Relaxed structures from a DFT study of the Al adatom on Al/Ni-terminated D513 Ni2Al3(11-20)

They can include metastable forms and reference structures, such as a clean host or a free molecule. Learned potentials proposed many of the starting structures, and made any amorphous part.

The clean face (15 Al and 10 Ni atoms), relaxed in r2SCAN with the first 10 atoms held:
25
Lattice="4.8664 0 0 0 6.9386 0 0 0 23" pbc="T T F"
Al 0 0 6.5
Ni 0.711 2.313 6.5
Al 3.155 2.313 6.5
Al 1.712 4.626 6.5
Ni 4.155 4.626 6.5
Al 1.712 1.156 8.503
Ni 4.155 1.156 8.503
Al 0 3.469 8.503
Ni 0.711 5.782 8.503
Al 3.155 5.782 8.503
Al 0 0 10.498
Ni 0.715 2.31 10.497
Al 3.15 2.309 10.505
Al 1.716 4.629 10.505
Ni 4.151 4.628 10.497
Ni 4.147 1.143 12.482
Al 1.71 1.156 12.534
Al 0 3.469 12.482
Ni 0.719 5.796 12.482
Al 3.157 5.782 12.534
Ni 0.687 2.332 14.431
Ni 4.18 4.607 14.431
Al 0 0 14.537
Al 3.144 2.35 14.494
Al 1.723 4.588 14.494

A slab (60 Al and 40 Ni atoms), relaxed in r2SCAN with the first 40 atoms held:
100
Lattice="9.7328 -6.9386 0 9.7328 6.9386 0 0 0 23" pbc="T T F"
Al 8.021 -4.626 6.5
Ni 10.444 -4.626 6.5
Al 12.888 -4.626 6.5
Ni 4.155 -2.313 6.5
Al 6.578 -2.313 6.5
Ni 9.022 -2.313 6.5
Al 11.444 -2.313 6.5
Ni 13.888 -2.313 6.5
Al 0 0 6.5
Al 4.866 0 6.5
Al 9.733 0 6.5
Al 14.599 0 6.5
Ni 5.578 2.313 6.5
Al 8.021 2.313 6.5
Ni 10.444 2.313 6.5
Al 12.888 2.313 6.5
Ni 15.31 2.313 6.5
Al 6.578 4.626 6.5
Ni 9.022 4.626 6.5
Al 11.444 4.626 6.5
Ni 9.022 -5.782 8.503
Al 4.866 -3.469 8.503
Al 9.733 -3.469 8.503
Al 3.155 -1.156 8.503
Ni 5.577 -1.156 8.503
Al 8.021 -1.156 8.503
Ni 10.444 -1.156 8.503
Al 12.888 -1.156 8.503
Ni 15.31 -1.156 8.503
Al 17.754 -1.156 8.503
Al 1.712 1.156 8.503
Ni 4.155 1.156 8.503
Al 6.578 1.156 8.503
Ni 9.022 1.156 8.503
Al 11.444 1.156 8.503
Ni 13.888 1.156 8.503
Al 16.311 1.156 8.503
Al 4.866 3.469 8.503
Al 9.733 3.469 8.503
Ni 10.444 5.782 8.503
Al 8.017 -4.629 10.505
Ni 10.448 -4.628 10.497
Al 12.883 -4.629 10.505
Ni 4.151 -2.31 10.497
Al 6.582 -2.309 10.505
Ni 9.017 -2.31 10.497
Al 11.449 -2.309 10.505
Ni 13.884 -2.31 10.497
Al 0 0 10.498
Al 4.866 0 10.498
Al 9.733 0 10.498
Al 14.599 0 10.498
Ni 5.582 2.31 10.497
Al 8.017 2.309 10.505
Ni 10.448 2.31 10.497
Al 12.883 2.309 10.505
Ni 15.315 2.31 10.497
Al 6.582 4.629 10.505
Ni 9.017 4.628 10.497
Al 11.449 4.629 10.505
Ni 9.014 -5.796 12.482
Al 4.866 -3.469 12.483
Al 9.733 -3.469 12.483
Al 3.156 -1.157 12.535
Al 8.023 -1.157 12.535
Al 12.889 -1.157 12.535
Al 17.756 -1.157 12.535
Ni 5.585 -1.142 12.482
Ni 10.451 -1.142 12.482
Ni 15.318 -1.142 12.482
Ni 4.148 1.142 12.482
Ni 9.014 1.142 12.482
Ni 13.881 1.142 12.482
Al 1.71 1.157 12.535
Al 6.576 1.157 12.535
Al 11.443 1.157 12.535
Al 16.309 1.157 12.535
Al 4.866 3.469 12.483
Al 9.733 3.469 12.483
Ni 10.452 5.796 12.482
Ni 10.42 -4.608 14.43
Ni 4.179 -2.331 14.43
Ni 9.045 -2.331 14.43
Ni 13.912 -2.331 14.43
Ni 5.554 2.331 14.43
Ni 10.42 2.331 14.43
Ni 15.287 2.331 14.43
Ni 9.045 4.608 14.43
Al 8.011 -4.589 14.493
Al 12.878 -4.589 14.493
Al 6.588 -2.35 14.493
Al 11.454 -2.35 14.493
Al 0 0 14.538
Al 4.866 0 14.538
Al 9.733 0 14.538
Al 14.599 0 14.538
Al 8.011 2.35 14.493
Al 12.878 2.35 14.493
Al 6.588 4.589 14.493
Al 11.454 4.589 14.493

A slab (61 Al and 40 Ni atoms), relaxed in r2SCAN with the first 40 atoms held:
101
Lattice="9.7328 -6.9386 0 9.7328 6.9386 0 0 0 23" pbc="T T F"
Al 8.021 -4.626 6.5
Ni 10.444 -4.626 6.5
Al 12.888 -4.626 6.5
Ni 4.155 -2.313 6.5
Al 6.578 -2.313 6.5
Ni 9.022 -2.313 6.5
Al 11.444 -2.313 6.5
Ni 13.888 -2.313 6.5
Al 0 0 6.5
Al 4.866 0 6.5
Al 9.733 0 6.5
Al 14.599 0 6.5
Ni 5.578 2.313 6.5
Al 8.021 2.313 6.5
Ni 10.444 2.313 6.5
Al 12.888 2.313 6.5
Ni 15.31 2.313 6.5
Al 6.578 4.626 6.5
Ni 9.022 4.626 6.5
Al 11.444 4.626 6.5
Ni 9.022 -5.782 8.503
Al 4.866 -3.469 8.503
Al 9.733 -3.469 8.503
Al 3.155 -1.156 8.503
Ni 5.577 -1.156 8.503
Al 8.021 -1.156 8.503
Ni 10.444 -1.156 8.503
Al 12.888 -1.156 8.503
Ni 15.31 -1.156 8.503
Al 17.754 -1.156 8.503
Al 1.712 1.156 8.503
Ni 4.155 1.156 8.503
Al 6.578 1.156 8.503
Ni 9.022 1.156 8.503
Al 11.444 1.156 8.503
Ni 13.888 1.156 8.503
Al 16.311 1.156 8.503
Al 4.866 3.469 8.503
Al 9.733 3.469 8.503
Ni 10.444 5.782 8.503
Al 8.011 -4.627 10.506
Ni 10.446 -4.619 10.493
Al 12.902 -4.608 10.469
Ni 4.15 -2.312 10.498
Al 6.583 -2.305 10.514
Ni 9.017 -2.315 10.494
Al 11.446 -2.31 10.503
Ni 13.889 -2.307 10.492
Al 4.866 -0.002 10.503
Al 9.736 -0.009 10.504
Al 14.604 0.005 10.496
Al 19.439 0.001 10.497
Ni 5.585 2.304 10.504
Al 8.02 2.301 10.516
Ni 10.444 2.304 10.493
Al 12.88 2.309 10.507
Ni 15.314 2.318 10.502
Al 6.582 4.625 10.502
Ni 9.021 4.633 10.508
Al 11.442 4.633 10.495
Al 1.705 1.173 12.367
Ni 9.021 -5.79 12.545
Al 4.855 -3.455 12.497
Al 9.689 -3.474 12.476
Al 3.166 -1.192 12.488
Ni 10.463 -1.172 12.499
Al 17.75 -1.177 12.525
Ni 5.6 -1.142 12.511
Al 12.904 -1.148 12.493
Ni 15.318 -1.142 12.491
Ni 4.131 1.138 12.5
Al 6.579 1.136 12.536
Ni 9.023 1.116 12.494
Al 11.442 1.141 12.536
Al 16.287 1.147 12.522
Ni 13.87 1.155 12.477
Al 4.866 3.469 12.474
Al 9.773 3.461 12.472
Ni 10.453 5.824 12.513
Al 8.044 -1.183 12.561
Ni 13.93 -2.328 14.427
Ni 2.31 0.125 14.376
Ni 10.416 2.342 14.434
Ni 15.223 2.348 14.438
Ni 5.641 2.361 14.414
Ni 8.992 4.501 14.423
Al 7.88 -4.62 14.497
Ni 9.127 -2.45 14.492
Ni 4.124 -2.254 14.464
Al 6.566 -2.343 14.505
Al 11.54 -2.205 14.525
Al 9.765 -0.012 14.546
Al 14.552 0.009 14.534
Al 8.021 2.281 14.501
Al 12.841 2.381 14.484
Al 6.595 4.605 14.509
Al 13.048 -4.572 14.595
Al 4.857 0.043 14.58
Al 11.404 4.628 14.598
Al 9.542 6.763 14.613
Al 10.421 -4.682 14.871

A slab (61 Al and 40 Ni atoms), relaxed in r2SCAN with the first 40 atoms held:
101
Lattice="9.7328 -6.9386 0 9.7328 6.9386 0 0 0 23" pbc="T T F"
Al 8.021 -4.626 6.5
Ni 10.444 -4.626 6.5
Al 12.888 -4.626 6.5
Ni 4.155 -2.313 6.5
Al 6.578 -2.313 6.5
Ni 9.022 -2.313 6.5
Al 11.444 -2.313 6.5
Ni 13.888 -2.313 6.5
Al 0 0 6.5
Al 4.866 0 6.5
Al 9.733 0 6.5
Al 14.599 0 6.5
Ni 5.578 2.313 6.5
Al 8.021 2.313 6.5
Ni 10.444 2.313 6.5
Al 12.888 2.313 6.5
Ni 15.31 2.313 6.5
Al 6.578 4.626 6.5
Ni 9.022 4.626 6.5
Al 11.444 4.626 6.5
Ni 9.022 -5.782 8.503
Al 4.866 -3.469 8.503
Al 9.733 -3.469 8.503
Al 3.155 -1.156 8.503
Ni 5.577 -1.156 8.503
Al 8.021 -1.156 8.503
Ni 10.444 -1.156 8.503
Al 12.888 -1.156 8.503
Ni 15.31 -1.156 8.503
Al 17.754 -1.156 8.503
Al 1.712 1.156 8.503
Ni 4.155 1.156 8.503
Al 6.578 1.156 8.503
Ni 9.022 1.156 8.503
Al 11.444 1.156 8.503
Ni 13.888 1.156 8.503
Al 16.311 1.156 8.503
Al 4.866 3.469 8.503
Al 9.733 3.469 8.503
Ni 10.444 5.782 8.503
Al 8.022 -4.632 10.497
Ni 10.447 -4.632 10.493
Al 12.883 -4.627 10.506
Ni 4.152 -2.307 10.493
Al 6.577 -2.307 10.497
Ni 9.012 -2.312 10.495
Al 11.433 -2.318 10.491
Ni 13.885 -2.314 10.494
Al 4.867 0.01 10.498
Al 9.727 -0.005 10.498
Al 14.605 0.005 10.498
Ni 5.577 2.325 10.51
Al 8.016 2.31 10.518
Ni 10.447 2.314 10.495
Al 12.899 2.319 10.491
Ni 15.32 2.312 10.495
Al 6.583 4.629 10.518
Ni 9.022 4.614 10.51
Al 11.449 4.627 10.506
Al 9.732 6.928 10.498
Al 12.891 -1.181 12.426
Al 11.441 1.181 12.426
Ni 9.018 -5.815 12.481
Al 4.872 -3.461 12.469
Al 9.727 -3.477 12.469
Al 14.572 -3.436 12.526
Al 8.013 -1.172 12.504
Al 17.761 -1.175 12.545
Al 3.156 -1.147 12.525
Ni 5.581 -1.124 12.481
Ni 10.462 -1.118 12.526
Ni 15.32 -1.128 12.502
Al 1.71 1.148 12.525
Ni 9.012 1.128 12.502
Ni 13.87 1.118 12.525
Ni 4.144 1.164 12.485
Al 6.571 1.176 12.545
Al 16.319 1.172 12.504
Al 9.76 3.436 12.526
Ni 10.455 5.775 12.485
Ni 10.401 -4.642 14.418
Ni 8.984 -2.392 14.418
Ni 4.198 -2.297 14.419
Ni 5.538 2.352 14.446
Ni 15.348 2.392 14.418
Ni 9.061 4.586 14.446
Al 8.006 -4.627 14.501
Al 12.877 -4.586 14.487
Al 11.359 -2.464 14.52
Al 6.593 -2.311 14.501
Ni 13.794 -2.117 14.487
Al 4.846 0.021 14.539
Ni 10.537 2.118 14.487
Al 8.034 2.365 14.498
Al 12.973 2.463 14.52
Al 6.565 4.574 14.497
Al 11.455 4.586 14.487
Al 9.753 6.918 14.539
Al 9.462 -0.08 14.594
Al 14.869 0.081 14.594
Al 12.165 0 14.809

A slab (61 Al and 40 Ni atoms), relaxed in r2SCAN with the first 40 atoms held:
101
Lattice="9.7328 -6.9386 0 9.7328 6.9386 0 0 0 23" pbc="T T F"
Al 8.021 -4.626 6.5
Ni 10.444 -4.626 6.5
Al 12.888 -4.626 6.5
Ni 4.155 -2.313 6.5
Al 6.578 -2.313 6.5
Ni 9.022 -2.313 6.5
Al 11.444 -2.313 6.5
Ni 13.888 -2.313 6.5
Al 0 0 6.5
Al 4.866 0 6.5
Al 9.733 0 6.5
Al 14.599 0 6.5
Ni 5.578 2.313 6.5
Al 8.021 2.313 6.5
Ni 10.444 2.313 6.5
Al 12.888 2.313 6.5
Ni 15.31 2.313 6.5
Al 6.578 4.626 6.5
Ni 9.022 4.626 6.5
Al 11.444 4.626 6.5
Ni 9.022 -5.782 8.503
Al 4.866 -3.469 8.503
Al 9.733 -3.469 8.503
Al 3.155 -1.156 8.503
Ni 5.577 -1.156 8.503
Al 8.021 -1.156 8.503
Ni 10.444 -1.156 8.503
Al 12.888 -1.156 8.503
Ni 15.31 -1.156 8.503
Al 17.754 -1.156 8.503
Al 1.712 1.156 8.503
Ni 4.155 1.156 8.503
Al 6.578 1.156 8.503
Ni 9.022 1.156 8.503
Al 11.444 1.156 8.503
Ni 13.888 1.156 8.503
Al 16.311 1.156 8.503
Al 4.866 3.469 8.503
Al 9.733 3.469 8.503
Ni 10.444 5.782 8.503
Al 8.016 -4.629 10.504
Ni 10.448 -4.628 10.492
Al 12.885 -4.626 10.508
Ni 4.152 -2.309 10.495
Al 6.584 -2.31 10.502
Ni 9.018 -2.311 10.497
Al 11.446 -2.31 10.501
Ni 13.884 -2.319 10.51
Al 0 0 10.493
Al 4.864 0.002 10.494
Al 9.733 0 10.5
Al 14.602 -0.001 10.494
Ni 5.582 2.319 10.51
Al 8.02 2.31 10.501
Ni 10.447 2.311 10.497
Al 12.882 2.31 10.502
Ni 15.314 2.309 10.495
Al 6.581 4.626 10.508
Ni 9.017 4.628 10.492
Al 11.449 4.629 10.504
Ni 9.012 -5.791 12.479
Al 4.866 -3.469 12.478
Al 9.739 -3.467 12.481
Al 3.159 -1.161 12.536
Al 8.026 -1.164 12.538
Ni 5.587 -1.141 12.474
Ni 10.455 -1.142 12.486
Al 12.88 -1.144 12.52
Ni 15.31 -1.144 12.492
Al 17.767 -1.138 12.503
Al 1.699 1.137 12.503
Ni 4.156 1.144 12.492
Al 6.586 1.144 12.52
Ni 9.011 1.142 12.486
Ni 13.879 1.141 12.474
Al 11.439 1.164 12.538
Al 16.307 1.161 12.536
Al 4.867 3.469 12.511
Al 9.727 3.467 12.481
Ni 10.454 5.791 12.479
Ni 10.425 -4.609 14.418
Al 12.841 -4.62 14.416
Ni 4.179 -2.339 14.43
Ni 9.047 -2.333 14.435
Ni 10.418 2.332 14.435
Ni 15.287 2.339 14.43
Al 6.624 4.62 14.417
Ni 9.041 4.609 14.418
Al 8.015 -4.589 14.497
Al 6.589 -2.355 14.49
Al 11.448 -2.342 14.525
Ni 13.919 -2.267 14.488
Al 0 0 14.534
Al 4.874 -0.039 14.548
Al 9.733 0 14.545
Al 14.592 0.039 14.547
Ni 5.547 2.266 14.488
Al 8.018 2.342 14.525
Al 12.876 2.355 14.489
Al 11.45 4.589 14.497
Al 4.866 3.469 16.308
